Relaxed surfaces of AgHg2PO4 (Pbam)

Miller indices refer to the conventional cell with roughly a = 8.6 Å, b = 9.3 Å, c = 6.2 Å. A slab's termination, or an adsorbate's site, needn't be the most stable one. Unless it was free, the lattice is the bulk crystal's, which may come from another functional.

A (110) slab (8 Ag, 16 Hg, 32 O and 8 P atoms), relaxed in r2SCAN:
64
Lattice="6.2161 0 0 0 12.7047 0 0 0 26.8738" pbc="T T F"
O 3.108 4.692 7.439
O 3.108 2.238 8.323
O 1.825 9.89 8.542
O 4.391 9.89 8.542
P 3.108 3.82 8.643
O 3.108 12.059 8.615
Hg 1.288 7.609 8.677
Hg 4.928 7.609 8.677
Ag 0 11.302 8.704
Hg 1.327 1.005 8.81
Hg 4.889 1.005 8.81
Ag 0 5.178 8.792
P 3.108 10.594 9.062
O 1.805 3.995 9.497
O 4.411 3.995 9.497
O 3.108 7.094 9.748
O 3.108 10.484 10.621
O 1.819 0.931 11.295
O 4.397 0.931 11.295
P 3.108 7.143 11.338
O 1.797 7.845 11.731
O 4.419 7.845 11.731
Hg 1.322 4.162 11.76
Hg 4.894 4.162 11.76
O 3.108 5.711 11.884
P 3.108 1.323 12.026
Hg 1.321 10.209 12.003
Hg 4.895 10.209 12.003
O 3.108 2.876 12.214
Ag 0 12.691 12.284
Ag 0 6.636 12.62
O 3.108 0.658 13.434
O 3.108 10.26 13.439
Ag 0 4.282 14.253
Ag 0 10.931 14.59
O 3.108 8.042 14.66
P 3.108 9.594 14.848
Hg 1.321 0.709 14.871
Hg 4.895 0.709 14.871
O 3.108 5.206 14.99
O 1.797 3.073 15.143
O 4.419 3.073 15.143
Hg 1.322 6.755 15.114
Hg 4.894 6.755 15.114
P 3.108 3.774 15.536
O 1.819 9.986 15.579
O 4.397 9.986 15.579
O 3.108 0.433 16.253
O 3.108 3.823 17.126
O 1.805 6.922 17.377
O 4.411 6.922 17.377
P 3.108 0.323 17.812
Ag 0 5.739 18.082
Hg 1.327 9.913 18.064
Hg 4.889 9.913 18.064
Hg 1.288 3.309 18.197
Hg 4.928 3.309 18.197
P 3.108 7.098 18.231
Ag 0 12.32 18.169
O 1.825 1.028 18.332
O 4.391 1.028 18.332
O 3.108 11.564 18.259
O 3.108 8.679 18.55
O 3.108 6.226 19.435

A (021) slab (12 Ag, 24 Hg, 48 O and 12 P atoms), relaxed in r2SCAN:
96
Lattice="8.6619 0 0 0 15.5223 0 0 0 24.1581" pbc="T T F"
O 1.318 0.651 7.028
O 3.013 8.412 7.028
O 8.134 2.316 7.12
O 4.859 10.078 7.12
O 5.229 0.856 7.47
O 7.764 8.617 7.47
Ag 8.075 4.409 7.591
Ag 4.918 12.171 7.591
Hg 2.314 6.611 7.764
Hg 2.017 14.373 7.764
P 0.301 1.375 7.967
O 3.812 2.853 7.957
P 4.03 9.136 7.967
O 0.519 10.614 7.957
Hg 6.743 6.854 8.095
Hg 6.249 14.615 8.095
P 4.591 1.707 8.586
Hg 2.095 4.114 8.604
P 8.402 9.469 8.586
Hg 2.236 11.875 8.604
O 8.172 0.258 8.722
O 4.82 8.019 8.722
O 1.038 2.181 9.083
O 3.293 9.942 9.083
Hg 5.975 4.58 9.259
Hg 7.018 12.341 9.259
O 3.786 0.757 9.519
O 5.707 2.381 9.479
O 0.545 8.518 9.519
O 7.286 10.142 9.479
Ag 0.381 6.122 9.641
Ag 3.95 13.883 9.641
O 2.603 3.62 10.907
O 4.505 5.227 10.869
O 1.728 11.381 10.907
O 8.488 12.988 10.869
Hg 2.127 1.445 11.05
Ag 4.568 7.529 10.974
Hg 2.204 9.206 11.05
Ag 8.424 15.29 10.974
O 7.472 3.904 11.188
O 5.521 11.665 11.188
Hg 6.534 1.832 11.5
Hg 6.459 9.593 11.5
P 3.723 4.241 11.782
O 0.264 5.841 11.829
P 0.608 12.003 11.782
O 4.067 13.602 11.829
O 4.595 3.093 12.329
O 8.398 10.854 12.329
P 8.054 4.692 12.376
P 4.939 12.454 12.376
Hg 2.203 7.102 12.658
Hg 2.128 14.863 12.658
O 3.141 5.03 12.971
O 1.19 12.792 12.971
Hg 6.458 7.489 13.108
Hg 6.535 15.25 13.108
Ag 0.238 1.405 13.184
Ag 4.093 9.166 13.184
O 0.174 3.707 13.289
O 6.934 5.314 13.251
O 4.157 11.468 13.289
O 6.059 13.075 13.251
Ag 4.712 2.812 14.517
Ag 8.28 10.573 14.517
O 4.876 0.416 14.639
O 8.117 8.177 14.639
O 1.376 6.553 14.679
O 2.955 14.314 14.679
Hg 1.644 4.354 14.899
Hg 2.687 12.115 14.899
O 5.369 6.753 15.075
O 7.623 14.514 15.075
O 0.489 0.914 15.436
O 3.841 8.676 15.436
Hg 6.426 4.82 15.554
P 0.26 7.226 15.572
Hg 6.567 12.581 15.554
P 4.071 14.988 15.572
Hg 2.412 2.08 16.063
Hg 1.919 9.841 16.063
O 8.143 6.081 16.201
P 4.632 7.559 16.191
O 4.85 13.842 16.201
P 8.36 15.32 16.191
Hg 6.645 2.322 16.394
Hg 6.348 10.084 16.394
Ag 3.744 4.524 16.567
Ag 0.587 12.286 16.567
O 3.433 0.316 16.688
O 0.898 8.078 16.688
O 3.803 6.617 17.038
O 0.528 14.379 17.038
O 7.344 0.522 17.13
O 5.649 8.283 17.13

A (210) slab (12 Ag, 24 Hg, 48 O and 12 P atoms), relaxed in r2SCAN with the first 36 atoms held:
96
Lattice="6.2161 0 0 0 20.5074 0 0 0 25.8837" pbc="T T F"
Hg 1.317 4.825 10.832
Hg 4.899 4.825 10.832
Hg 1.317 14.575 11.126
Hg 4.899 14.575 11.126
Ag 0 8.336 11.336
O 1.81 18.09 11.357
O 4.406 18.09 11.357
O 1.81 6.976 11.758
O 4.406 6.976 11.758
O 3.108 4.071 11.987
Ag 0 16.892 12.127
P 3.108 18.302 12.158
P 3.108 7.453 12.435
O 3.108 9 12.443
O 3.108 14.17 12.536
O 3.108 19.774 12.679
Hg 1.317 0.636 12.843
Hg 4.899 0.636 12.843
Hg 1.317 10.34 13.041
Hg 4.899 10.34 13.041
O 3.108 11.71 13.205
O 3.108 17.313 13.347
O 3.108 1.976 13.441
P 3.108 3.523 13.448
P 3.108 13.181 13.726
Ag 0 14.591 13.757
O 3.108 6.905 13.897
O 1.81 3.999 14.126
O 4.406 3.999 14.126
Ag 0 2.64 14.548
O 1.81 13.393 14.526
O 4.406 13.393 14.526
Hg 1.317 16.908 14.758
Hg 4.899 16.908 14.758
Hg 1.317 6.15 15.051
Hg 4.899 6.15 15.051
O 3.989 5.542 7.218
Hg 4.933 3.547 7.549
O 1.443 5.431 7.586
Hg 1.135 2.71 7.763
O 1.722 10.928 7.934
O 1.872 15.172 7.928
O 4.426 15.193 7.969
P 2.777 5.971 8.109
O 2.724 7.513 8.198
Ag 0.048 16.275 8.215
O 3.092 2.118 8.342
Ag 5.883 6.65 8.278
P 3.134 15.726 8.546
O 3.122 17.302 8.491
Hg 0.789 9.104 8.582
O 3.693 12.244 8.868
O 3.115 20.131 8.88
Hg 1.323 18.617 8.977
Hg 4.919 18.591 8.968
Hg 4.372 8.779 9.234
P 2.471 11.425 9.21
Ag 5.682 12.28 9.406
P 3.106 1.025 9.523
O 3.066 5.332 9.502
O 2.841 10.103 9.991
O 1.469 12.203 10.112
O 3.114 15.333 10.1
O 1.819 1.214 10.337
O 4.376 1.238 10.34
Ag 6.196 2.475 10.422
Ag 6.196 8.501 15.462
O 4.376 9.738 15.544
O 1.819 9.761 15.546
O 3.114 16.151 15.783
O 1.469 19.28 15.772
O 2.841 0.873 15.892
O 3.066 5.643 16.382
P 3.106 9.95 16.361
Ag 5.682 19.203 16.477
Hg 4.372 2.197 16.65
P 2.471 20.058 16.673
Hg 1.323 12.866 16.907
Hg 4.919 12.892 16.916
O 3.115 11.352 17.004
O 3.693 19.239 17.016
Hg 0.789 1.872 17.302
P 3.134 15.758 17.338
O 3.122 14.181 17.393
O 3.092 8.858 17.542
Ag 5.883 4.325 17.606
O 2.724 3.462 17.686
Ag 0.048 15.209 17.669
P 2.777 5.005 17.775
O 1.722 0.048 17.95
O 4.426 16.29 17.914
O 1.872 16.312 17.955
Hg 1.135 8.266 18.121
O 1.443 5.544 18.298
Hg 4.933 7.429 18.334
O 3.989 5.434 18.666

A (100) slab (8 Ag, 16 Hg, 32 O and 8 P atoms), relaxed in r2SCAN:
64
Lattice="6.2161 0 0 0 9.2942 0 0 0 31.7766" pbc="T T F"
Hg 1.252 4.736 7.606
Hg 4.964 4.736 7.606
O 3.108 5.8 7.739
O 3.108 8.245 8.557
O 1.831 2.706 8.867
O 4.385 2.706 8.867
P 3.108 6.837 9.008
Ag 0 1.537 9.472
P 3.108 2.604 9.716
O 1.812 6.424 9.777
O 4.404 6.424 9.777
Ag 0 7.796 9.901
O 3.108 1.288 10.513
O 3.108 3.802 10.728
Hg 1.348 0.242 11.522
Hg 4.868 0.242 11.522
Hg 1.324 4.9 11.552
Hg 4.892 4.9 11.552
O 3.108 8.343 12.285
O 3.108 5.83 12.7
O 1.808 1.775 13.286
O 4.409 1.775 13.286
Ag 0 3.202 13.417
P 3.108 7.225 13.373
Ag 0 5.963 13.95
P 3.108 1.92 14.099
O 1.81 7.365 14.188
O 4.406 7.365 14.188
O 3.108 3.323 14.752
O 3.108 0.808 15.192
Hg 1.315 4.286 15.845
Hg 4.901 4.286 15.845
Hg 1.315 8.933 15.932
Hg 4.901 8.933 15.932
O 3.108 5.455 16.584
O 3.108 7.97 17.025
O 1.81 2.718 17.588
O 4.406 2.718 17.588
P 3.108 6.567 17.677
Ag 0 1.316 17.827
P 3.108 2.578 18.404
Ag 0 7.849 18.359
O 1.808 6.422 18.491
O 4.409 6.422 18.491
O 3.108 1.183 19.076
O 3.108 3.696 19.492
Hg 1.324 0.253 20.225
Hg 4.892 0.253 20.225
Hg 1.348 4.889 20.255
Hg 4.868 4.889 20.255
O 3.108 8.449 21.049
O 3.108 5.935 21.263
Ag 0 3.149 21.876
O 1.812 1.777 21.999
O 4.404 1.777 21.999
P 3.108 7.251 22.061
Ag 0 6.184 22.305
P 3.108 2.19 22.769
O 1.831 7.353 22.909
O 4.385 7.353 22.909
O 3.108 3.598 23.22
O 3.108 1.153 24.037
Hg 1.252 0.089 24.17
Hg 4.964 0.089 24.17
